Relaxed structures: amorphous Zr0.9Sn0.1O2 on GaN

The learned potential PET-MAD made the insulator by melting and quenching. DFT then relaxed each cell, the stacks only partly.

A periodic stack with two interfaces, and hydrogen caps where the channel is cut (Ga120H18N120O81Sn4Zr32), relaxed in r2SCAN:
375
Lattice="9.5674 5.5237 0 -9.5674 5.5237 0 0 0 45.6021" pbc="T T T"
Ga 1.645 2.714 0.016
Ga -4.727 2.752 -0.002
Ga -1.543 2.751 0.047
Ga 1.637 8.256 0.006
Ga -6.358 5.51 0.123
Ga 3.24 5.48 0.066
N -3.142 1.838 0.642
N 0.034 1.775 0.608
N -1.581 4.606 0.604
N 4.847 4.595 0.645
N 0.046 7.308 0.609
N 3.245 7.348 0.618
N -6.302 7.379 0.632
N -3.156 7.353 0.619
N -1.561 10.094 0.567
N -4.748 4.568 0.682
N 1.634 4.563 0.659
N 1.607 10.083 0.661
Ga -1.587 10.123 2.548
Ga -3.186 1.84 2.595
Ga 0.005 1.823 2.573
Ga 3.204 1.852 2.59
Ga -4.774 4.597 2.61
Ga -1.595 4.61 2.579
Ga 1.596 4.598 2.599
Ga 4.796 4.598 2.592
Ga -3.187 7.367 2.57
Ga 0.003 7.357 2.573
Ga 3.196 7.368 2.587
Ga 1.585 10.121 2.596
N 0 0 3.237
N -4.784 2.762 3.237
N -1.595 2.762 3.237
N 1.595 2.762 3.237
N 4.784 2.762 3.237
N -6.378 5.524 3.237
N -3.189 5.524 3.237
N 0 5.524 3.237
N 3.189 5.524 3.237
N 6.378 5.524 3.237
N -1.595 8.286 3.237
N 1.595 8.286 3.237
Ga 0 0 5.194
Ga -4.784 2.762 5.194
Ga -1.595 2.762 5.194
Ga 1.595 2.762 5.194
Ga 4.784 2.762 5.194
Ga -6.378 5.524 5.194
Ga -3.189 5.524 5.194
Ga 0 5.524 5.194
Ga 3.189 5.524 5.194
Ga 6.378 5.524 5.194
Ga -1.595 8.286 5.194
Ga 1.595 8.286 5.194
N -3.189 1.841 5.835
N 0 1.841 5.835
N 3.189 1.841 5.835
N -7.973 4.603 5.835
N -4.784 4.603 5.835
N -1.595 4.603 5.835
N 1.595 4.603 5.835
N 4.784 4.603 5.835
N 7.973 4.603 5.835
N -3.189 7.365 5.835
N 0 7.365 5.835
N 3.189 7.365 5.835
Ga -3.189 1.841 7.792
Ga 0 1.841 7.792
Ga 3.189 1.841 7.792
Ga -7.973 4.603 7.792
Ga -4.784 4.603 7.792
Ga -1.595 4.603 7.792
Ga 1.595 4.603 7.792
Ga 4.784 4.603 7.792
Ga 7.973 4.603 7.792
Ga -3.189 7.365 7.792
Ga 0 7.365 7.792
Ga 3.189 7.365 7.792
N 0 0 8.432
N -4.784 2.762 8.432
N -1.595 2.762 8.432
N 1.595 2.762 8.432
N 4.784 2.762 8.432
N -6.378 5.524 8.432
N -3.189 5.524 8.432
N 0 5.524 8.432
N 3.189 5.524 8.432
N 6.378 5.524 8.432
N -1.595 8.286 8.432
N 1.595 8.286 8.432
Ga 0 0 10.389
Ga -4.784 2.762 10.389
Ga -1.595 2.762 10.389
Ga 1.595 2.762 10.389
Ga 4.784 2.762 10.389
Ga -6.378 5.524 10.389
Ga -3.189 5.524 10.389
Ga 0 5.524 10.389
Ga 3.189 5.524 10.389
Ga 6.378 5.524 10.389
Ga -1.595 8.286 10.389
Ga 1.595 8.286 10.389
N -3.189 1.841 11.029
N 0 1.841 11.029
N 3.189 1.841 11.029
N -7.973 4.603 11.029
N -4.784 4.603 11.029
N -1.595 4.603 11.029
N 1.595 4.603 11.029
N 4.784 4.603 11.029
N 7.973 4.603 11.029
N -3.189 7.365 11.029
N 0 7.365 11.029
N 3.189 7.365 11.029
H -3.189 1.841 12.049
H 0 1.841 12.049
H 3.189 1.841 12.049
H -7.973 4.603 12.049
H -1.595 4.603 12.049
H 4.784 4.603 12.049
H -3.189 7.365 12.049
H 0 7.365 12.049
H 3.189 7.365 12.049
H -3.189 1.841 16.009
H 0 1.841 16.009
H 3.189 1.841 16.009
H -7.973 4.603 16.009
H -1.595 4.603 16.009
H 4.784 4.603 16.009
H -3.189 7.365 16.009
H 0 7.365 16.009
H 3.189 7.365 16.009
N -3.189 1.841 17.029
N 0 1.841 17.029
N 3.189 1.841 17.029
N -7.973 4.603 17.029
N -4.784 4.603 17.029
N -1.595 4.603 17.029
N 1.595 4.603 17.029
N 4.784 4.603 17.029
N 7.973 4.603 17.029
N -3.189 7.365 17.029
N 0 7.365 17.029
N 3.189 7.365 17.029
Ga 0 0 17.669
Ga -4.784 2.762 17.669
Ga -1.595 2.762 17.669
Ga 1.595 2.762 17.669
Ga 4.784 2.762 17.669
Ga -6.378 5.524 17.669
Ga -3.189 5.524 17.669
Ga 0 5.524 17.669
Ga 3.189 5.524 17.669
Ga 6.378 5.524 17.669
Ga -1.595 8.286 17.669
Ga 1.595 8.286 17.669
N 0 0 19.626
N -4.784 2.762 19.626
N -1.595 2.762 19.626
N 1.595 2.762 19.626
N 4.784 2.762 19.626
N -6.378 5.524 19.626
N -3.189 5.524 19.626
N 0 5.524 19.626
N 3.189 5.524 19.626
N 6.378 5.524 19.626
N -1.595 8.286 19.626
N 1.595 8.286 19.626
Ga -3.189 1.841 20.266
Ga 0 1.841 20.266
Ga 3.189 1.841 20.266
Ga -7.973 4.603 20.266
Ga -4.784 4.603 20.266
Ga -1.595 4.603 20.266
Ga 1.595 4.603 20.266
Ga 4.784 4.603 20.266
Ga 7.973 4.603 20.266
Ga -3.189 7.365 20.266
Ga 0 7.365 20.266
Ga 3.189 7.365 20.266
N -3.189 1.841 22.223
N 0 1.841 22.223
N 3.189 1.841 22.223
N -7.973 4.603 22.223
N -4.784 4.603 22.223
N -1.595 4.603 22.223
N 1.595 4.603 22.223
N 4.784 4.603 22.223
N 7.973 4.603 22.223
N -3.189 7.365 22.223
N 0 7.365 22.223
N 3.189 7.365 22.223
Ga 0 0 22.863
Ga -4.784 2.762 22.863
Ga -1.595 2.762 22.863
Ga 1.595 2.762 22.863
Ga 4.784 2.762 22.863
Ga -6.378 5.524 22.863
Ga -3.189 5.524 22.863
Ga 0 5.524 22.863
Ga 3.189 5.524 22.863
Ga 6.378 5.524 22.863
Ga -1.595 8.286 22.863
Ga 1.595 8.286 22.863
N 0 0 24.82
N -4.784 2.762 24.82
N -1.595 2.762 24.82
N 1.595 2.762 24.82
N 4.784 2.762 24.82
N -6.378 5.524 24.82
N -3.189 5.524 24.82
N 0 5.524 24.82
N 3.189 5.524 24.82
N 6.378 5.524 24.82
N -1.595 8.286 24.82
N 1.595 8.286 24.82
Ga -3.199 1.85 25.496
Ga -0.006 1.854 25.473
Ga 3.191 1.85 25.471
Ga -7.976 4.617 25.45
Ga -4.785 4.596 25.475
Ga -1.598 4.603 25.475
Ga 1.578 4.601 25.466
Ga 4.791 4.602 25.477
Ga 7.97 4.601 25.471
Ga -3.198 7.37 25.48
Ga -0.014 7.367 25.501
Ga 3.185 7.374 25.454
N -0.042 1.902 27.431
N 3.178 1.88 27.424
N -4.808 4.591 27.437
N -1.637 4.62 27.429
N 1.527 4.606 27.415
N 4.783 4.628 27.447
N 7.954 4.619 27.415
N -7.998 4.689 27.388
N -3.251 7.376 27.431
N 3.127 7.39 27.38
N -3.242 1.881 27.466
N -0.065 7.39 27.482
Ga -0.051 0.042 28.014
Ga -6.375 5.546 28.016
Ga -3.226 5.539 28.023
Ga 3.141 5.551 27.955
Ga 1.547 8.353 28.014
Ga -1.645 2.793 28.095
Ga 1.574 2.781 28.071
Ga 4.755 2.801 28.116
Ga -0.045 5.542 28.118
Ga 6.382 5.564 28.082
Ga -1.67 8.317 28.152
Ga 4.693 8.278 28.158
O 2.962 5.402 29.75
O 1.537 8.734 29.776
O -0.089 0.394 29.852
O -0.34 5.358 29.939
O -3.271 5.529 29.937
O -6.232 5.729 29.905
O 6.556 5.653 29.924
O 4.31 8.228 29.944
O -2.213 8.459 29.88
O 1.79 2.604 29.96
O -1.762 2.859 30.003
O 4.628 2.849 30.061
Zr -8.011 6.262 30.879
Zr 2.814 4.093 31.106
Zr -1.747 4.687 31.052
Zr -4.68 6.545 31.115
Zr 6.378 4.008 31.196
Zr 2.777 8.214 31.168
Zr -1.728 1.206 31.321
O -1.326 10.167 31.912
O 2.703 6.223 32.149
O 0.749 7.814 32.124
O 0.16 1.405 32.318
O 1.054 4.06 32.299
O 4.462 4.341 32.255
O -7.582 4.625 32.26
O -6.353 6.902 32.337
O -3.481 7.731 32.357
O 6.33 6.114 32.462
O -3.794 5.232 32.583
O -1.91 3.042 32.721
O -1.132 5.735 32.769
O 4.254 8.247 32.759
Zr -0.037 9.296 33.088
Zr 0.879 6.071 33.156
Zr 4.469 6.187 33.277
Zr 0.018 2.989 33.743
Sn -3.859 3.617 33.831
Zr -6.913 5.71 33.947
Zr -2.646 6.735 33.898
O -1.328 8.163 34.044
O 1.464 1.735 34.604
O 0.735 4.674 34.684
O 1.07 10.109 34.685
O 5.538 7.404 34.842
O 1.042 7.235 34.894
O -5.454 4.692 34.987
O 3.386 5.855 34.955
O -2.647 4.626 35.099
O -3.393 7.511 35.736
O -0.454 2.843 36.005
Zr 1.427 5.671 36.337
Zr 1.227 8.824 36.276
O -6.131 6.973 36.383
O 5.194 4.815 36.468
Zr 4.606 6.671 36.486
Zr 1.418 2.138 36.653
O 2.382 3.877 36.705
O -0.669 5.782 36.777
O 2.629 7.354 36.923
O -0.589 8.78 36.915
Zr -1.924 3.951 36.961
Zr 4.594 3.08 37.066
Zr -5.435 5.144 37.226
Sn -1.954 7.329 37.194
O -7.315 4.692 37.3
O -3.203 2.347 37.411
O -3.238 5.63 37.642
O -3.304 8.573 38.264
O 0.686 1.564 38.388
O 1.289 5.627 38.683
O -4.729 3.755 38.8
O 4.391 6.24 38.759
O 3.497 3.259 38.87
O -5.308 6.3 38.922
O -1.63 4.383 39.096
O -1.169 7.569 39.138
O 7.475 5.967 39.228
Zr 5.801 7.468 39.45
Zr 2.913 5.075 39.717
Zr -2.082 9.42 39.703
Zr -3.586 5.195 39.78
Sn -0.258 1.004 40.016
Zr -0.366 5.925 40.017
Zr -6.253 7.37 40.42
O -0.257 10.112 40.597
O 1.376 1.746 41.042
O -3.712 3.471 41.133
O -2.154 6.054 41.123
O 0.924 4.689 41.206
O 3.641 3.61 41.291
O 5.769 6.322 41.28
O -3.11 9.008 41.298
O -1.204 2.112 41.397
O 3.234 6.123 41.376
O -4.774 6.258 41.405
O 0.497 7.361 41.394
O -6.935 4.224 41.585
Zr 0.843 9.355 42.286
Zr 4.807 4.821 42.5
Sn -2.948 2.04 42.623
Zr 0.29 3.177 42.564
Zr -5.249 4.574 42.646
Zr -2.981 7.284 42.643
Zr 1.654 6.227 42.674
O -4.513 2.891 43.707
O 5.173 3.054 43.681
O 0.295 5.089 43.722
O -3.516 5.644 43.739
O 6.289 5.809 43.731
O -1.506 7.932 43.717
O 1.637 7.984 43.744
O 0.18 10.581 43.663
O 1.567 2.56 43.797
O -1.479 2.827 43.771
O 3.306 5.406 43.811
O -6.363 5.355 43.941
Ga -1.54 8.238 45.544
Ga -4.714 8.302 45.531
Ga 0.056 10.975 45.459
Ga -3.205 5.512 45.578
Ga 0.043 5.455 45.567
Ga 6.426 5.529 45.579

A periodic stack with two interfaces, and hydrogen caps where the channel is cut (Ga120H18N120O81Sn4Zr32), relaxed in r2SCAN:
375
Lattice="9.5674 5.5237 0 -9.5674 5.5237 0 0 0 44.9049" pbc="T T T"
Ga -1.56 2.74 0.002
Ga 1.646 8.278 0.005
Ga 0.001 10.964 0.027
Ga 1.59 2.75 0.061
Ga -4.788 2.81 0.102
Ga -1.595 8.273 0.096
N -3.177 1.848 0.605
N 3.208 1.858 0.604
N -7.916 4.614 0.61
N -1.577 4.584 0.633
N 1.633 4.62 0.588
N 4.833 4.596 0.638
N -3.221 7.354 0.643
N 0.01 1.787 0.657
N -4.771 4.669 0.651
N 0.04 7.372 0.652
N 3.214 7.354 0.684
N -1.607 10.116 0.686
Ga -3.185 1.838 2.583
Ga -0.002 1.832 2.6
Ga -7.961 4.607 2.582
Ga -4.783 4.622 2.597
Ga -1.596 4.602 2.584
Ga 1.602 4.613 2.57
Ga 4.792 4.599 2.58
Ga 7.967 4.604 2.614
Ga -6.368 7.366 2.576
Ga -3.204 7.362 2.583
Ga 0.009 7.364 2.597
Ga 3.188 7.359 2.608
N 0 0 3.237
N -4.784 2.762 3.237
N -1.595 2.762 3.237
N 1.595 2.762 3.237
N 4.784 2.762 3.237
N -6.378 5.524 3.237
N -3.189 5.524 3.237
N 0 5.524 3.237
N 3.189 5.524 3.237
N 6.378 5.524 3.237
N -1.595 8.286 3.237
N 1.595 8.286 3.237
Ga 0 0 5.194
Ga -4.784 2.762 5.194
Ga -1.595 2.762 5.194
Ga 1.595 2.762 5.194
Ga 4.784 2.762 5.194
Ga -6.378 5.524 5.194
Ga -3.189 5.524 5.194
Ga 0 5.524 5.194
Ga 3.189 5.524 5.194
Ga 6.378 5.524 5.194
Ga -1.595 8.286 5.194
Ga 1.595 8.286 5.194
N -3.189 1.841 5.835
N 0 1.841 5.835
N 3.189 1.841 5.835
N -7.973 4.603 5.835
N -4.784 4.603 5.835
N -1.595 4.603 5.835
N 1.595 4.603 5.835
N 4.784 4.603 5.835
N 7.973 4.603 5.835
N -3.189 7.365 5.835
N 0 7.365 5.835
N 3.189 7.365 5.835
Ga -3.189 1.841 7.792
Ga 0 1.841 7.792
Ga 3.189 1.841 7.792
Ga -7.973 4.603 7.792
Ga -4.784 4.603 7.792
Ga -1.595 4.603 7.792
Ga 1.595 4.603 7.792
Ga 4.784 4.603 7.792
Ga 7.973 4.603 7.792
Ga -3.189 7.365 7.792
Ga 0 7.365 7.792
Ga 3.189 7.365 7.792
N 0 0 8.432
N -4.784 2.762 8.432
N -1.595 2.762 8.432
N 1.595 2.762 8.432
N 4.784 2.762 8.432
N -6.378 5.524 8.432
N -3.189 5.524 8.432
N 0 5.524 8.432
N 3.189 5.524 8.432
N 6.378 5.524 8.432
N -1.595 8.286 8.432
N 1.595 8.286 8.432
Ga 0 0 10.389
Ga -4.784 2.762 10.389
Ga -1.595 2.762 10.389
Ga 1.595 2.762 10.389
Ga 4.784 2.762 10.389
Ga -6.378 5.524 10.389
Ga -3.189 5.524 10.389
Ga 0 5.524 10.389
Ga 3.189 5.524 10.389
Ga 6.378 5.524 10.389
Ga -1.595 8.286 10.389
Ga 1.595 8.286 10.389
N -3.189 1.841 11.029
N 0 1.841 11.029
N 3.189 1.841 11.029
N -7.973 4.603 11.029
N -4.784 4.603 11.029
N -1.595 4.603 11.029
N 1.595 4.603 11.029
N 4.784 4.603 11.029
N 7.973 4.603 11.029
N -3.189 7.365 11.029
N 0 7.365 11.029
N 3.189 7.365 11.029
H -3.189 1.841 12.049
H 0 1.841 12.049
H 3.189 1.841 12.049
H -7.973 4.603 12.049
H -1.595 4.603 12.049
H 4.784 4.603 12.049
H -3.189 7.365 12.049
H 0 7.365 12.049
H 3.189 7.365 12.049
H -3.189 1.841 16.009
H 0 1.841 16.009
H 3.189 1.841 16.009
H -7.973 4.603 16.009
H -1.595 4.603 16.009
H 4.784 4.603 16.009
H -3.189 7.365 16.009
H 0 7.365 16.009
H 3.189 7.365 16.009
N -3.189 1.841 17.029
N 0 1.841 17.029
N 3.189 1.841 17.029
N -7.973 4.603 17.029
N -4.784 4.603 17.029
N -1.595 4.603 17.029
N 1.595 4.603 17.029
N 4.784 4.603 17.029
N 7.973 4.603 17.029
N -3.189 7.365 17.029
N 0 7.365 17.029
N 3.189 7.365 17.029
Ga 0 0 17.669
Ga -4.784 2.762 17.669
Ga -1.595 2.762 17.669
Ga 1.595 2.762 17.669
Ga 4.784 2.762 17.669
Ga -6.378 5.524 17.669
Ga -3.189 5.524 17.669
Ga 0 5.524 17.669
Ga 3.189 5.524 17.669
Ga 6.378 5.524 17.669
Ga -1.595 8.286 17.669
Ga 1.595 8.286 17.669
N 0 0 19.626
N -4.784 2.762 19.626
N -1.595 2.762 19.626
N 1.595 2.762 19.626
N 4.784 2.762 19.626
N -6.378 5.524 19.626
N -3.189 5.524 19.626
N 0 5.524 19.626
N 3.189 5.524 19.626
N 6.378 5.524 19.626
N -1.595 8.286 19.626
N 1.595 8.286 19.626
Ga -3.189 1.841 20.266
Ga 0 1.841 20.266
Ga 3.189 1.841 20.266
Ga -7.973 4.603 20.266
Ga -4.784 4.603 20.266
Ga -1.595 4.603 20.266
Ga 1.595 4.603 20.266
Ga 4.784 4.603 20.266
Ga 7.973 4.603 20.266
Ga -3.189 7.365 20.266
Ga 0 7.365 20.266
Ga 3.189 7.365 20.266
N -3.189 1.841 22.223
N 0 1.841 22.223
N 3.189 1.841 22.223
N -7.973 4.603 22.223
N -4.784 4.603 22.223
N -1.595 4.603 22.223
N 1.595 4.603 22.223
N 4.784 4.603 22.223
N 7.973 4.603 22.223
N -3.189 7.365 22.223
N 0 7.365 22.223
N 3.189 7.365 22.223
Ga 0 0 22.863
Ga -4.784 2.762 22.863
Ga -1.595 2.762 22.863
Ga 1.595 2.762 22.863
Ga 4.784 2.762 22.863
Ga -6.378 5.524 22.863
Ga -3.189 5.524 22.863
Ga 0 5.524 22.863
Ga 3.189 5.524 22.863
Ga 6.378 5.524 22.863
Ga -1.595 8.286 22.863
Ga 1.595 8.286 22.863
N 0 0 24.82
N -4.784 2.762 24.82
N -1.595 2.762 24.82
N 1.595 2.762 24.82
N 4.784 2.762 24.82
N -6.378 5.524 24.82
N -3.189 5.524 24.82
N 0 5.524 24.82
N 3.189 5.524 24.82
N 6.378 5.524 24.82
N -1.595 8.286 24.82
N 1.595 8.286 24.82
Ga -7.97 4.601 25.443
Ga -3.188 1.844 25.468
Ga -0.005 1.84 25.477
Ga 3.175 1.847 25.475
Ga -4.781 4.599 25.468
Ga -1.594 4.601 25.494
Ga 1.592 4.608 25.471
Ga 4.781 4.598 25.482
Ga 7.969 4.611 25.453
Ga -3.197 7.356 25.458
Ga -0.002 7.367 25.474
Ga 3.193 7.374 25.471
N -0.035 1.818 27.421
N 3.117 1.852 27.436
N -4.782 4.593 27.406
N 1.574 4.639 27.407
N 4.766 4.573 27.45
N 7.935 4.622 27.389
N -3.224 7.332 27.394
N 3.196 7.401 27.418
N 6.374 7.364 27.422
N 1.602 10.116 27.366
N -1.587 4.591 27.469
N -0.032 7.395 27.456
Ga -6.386 5.515 27.997
Ga 6.352 5.531 28.046
Ga -1.681 8.319 27.982
Ga 1.591 8.308 28.024
Ga -0.006 11.018 28.035
Ga -1.604 2.735 28.09
Ga -4.758 2.773 28.079
Ga 1.523 2.797 28.095
Ga -3.199 5.502 28.108
Ga -0.001 5.544 28.087
Ga 3.172 5.534 28.056
Ga -4.83 8.23 28.053
O 1.026 3.133 29.811
O -6.325 5.45 29.848
O 3.134 5.835 29.826
O -1.869 8.399 29.849
O 0.205 10.689 29.785
O -3.378 5.405 29.917
O 6.306 5.538 29.921
O -4.789 7.964 29.885
O -1.736 2.725 29.996
O -0.173 5.769 29.979
O 4.949 8.136 29.96
O 1.543 8.287 29.961
Zr -0.344 7.708 30.846
Zr -0.289 3.922 30.995
Zr 3.253 7.378 30.976
Zr 5.907 3.758 31.123
Zr -7.903 4.955 31.084
Zr -4.716 6.2 31.073
Sn 6.45 7.198 31.094
O 4.252 4.188 32.084
O -3.345 7.447 32.085
O 0.705 0.791 32.152
O 0.252 9.173 32.236
O 7.153 4.639 32.34
O 4.835 6.865 32.305
O 2.932 9.159 32.27
O -6.461 6.33 32.432
O 2.185 6.465 32.456
O -1.837 1.703 32.638
O 0.695 3.466 32.645
O -0.654 6.796 32.607
O -1.713 4.383 32.652
O -4.254 5.183 32.963
Zr 8.758 5.421 33.134
Zr 1.8 2.049 33.537
Zr 3.754 5.41 33.498
Zr -2.519 6.135 33.485
Zr 0.973 7.558 33.79
Zr -6.056 4.723 33.934
Zr -1.111 3.169 34.192
O 0.059 1.42 34.447
O 3.214 3.518 34.383
O 1.509 9.287 34.681
O 5.378 5.16 34.825
O 2.156 6.269 34.982
O -1.247 10.258 35.044
O -6.834 6.333 35.069
O -3.247 7.276 35.096
O 0.532 3.812 35.181
O -0.495 7.502 35.205
O -2.069 4.878 35.285
O -5.043 3.94 35.463
O -2.532 2.164 35.558
Zr 4.902 3.175 35.58
Zr 6.894 5.695 36.129
Zr 1.603 4.899 36.343
Zr 0.143 9.362 36.35
Zr -3.443 3.775 36.594
Zr -1.689 6.622 36.739
O 3.567 4.564 36.795
O 6.293 3.81 36.898
Zr -7.151 6.562 37.092
O -5.385 7.516 37.084
O -7.708 4.591 37.19
O -0.271 5.282 37.472
O -3.392 5.625 37.502
O 1.163 2.465 37.584
O 8.402 5.018 37.606
O -0.125 7.837 37.616
O -1.865 3.071 38.111
O 5.858 6.046 38.093
O -4.503 3.197 38.31
O 2.802 7.185 38.325
Sn 3.849 5.36 38.613
O -2.407 7.595 38.599
O 1.796 4.935 38.671
Zr 3.042 9.243 38.729
O -6.163 5.852 38.848
Zr -4.351 6.939 38.788
Zr 0.014 3.543 38.854
Zr 7.006 4.113 38.873
O 4.887 3.647 39.325
Zr 0.798 6.801 39.253
Zr -3.034 2.091 39.435
O 1.208 8.961 39.46
O -0.342 5.076 40.296
O 7.193 5.696 40.344
O -1.035 2.458 40.497
O 4.435 5.943 40.518
O 1.578 3.025 40.604
O -3.94 6.086 40.636
O -0.454 7.775 40.798
O -6.324 3.859 40.898
O 1.933 7.005 40.923
O -2.868 8.746 40.95
O -3.897 2.89 41.02
O -8.777 5.739 41.023
Zr 0.985 9.083 41.478
Sn 2.176 1.466 41.694
Zr -2.094 7.01 41.678
Zr 5.319 4.435 41.758
Zr -1.235 0.76 41.922
Zr -0.009 3.818 41.918
Sn -4.627 4.628 41.887
Zr 3.613 7.318 41.875
O -6.205 5.828 42.855
O 4.664 3.028 42.968
O -3.14 5.467 43.005
O 6.601 5.523 42.983
O -1.309 2.509 43.052
O 1.416 2.664 43.114
O -0.166 5.373 43.07
O 3.754 5.727 43.096
O 1.864 8.261 43.095
O -0.163 10.554 43.124
O -5.042 3.151 43.236
O -1.702 7.973 43.238
Ga 4.793 2.782 44.811
Ga -3.152 5.53 44.874
Ga 0.007 5.547 44.888
Ga 3.27 5.535 44.879
Ga 6.405 5.521 44.88
Ga -6.347 5.56 44.851
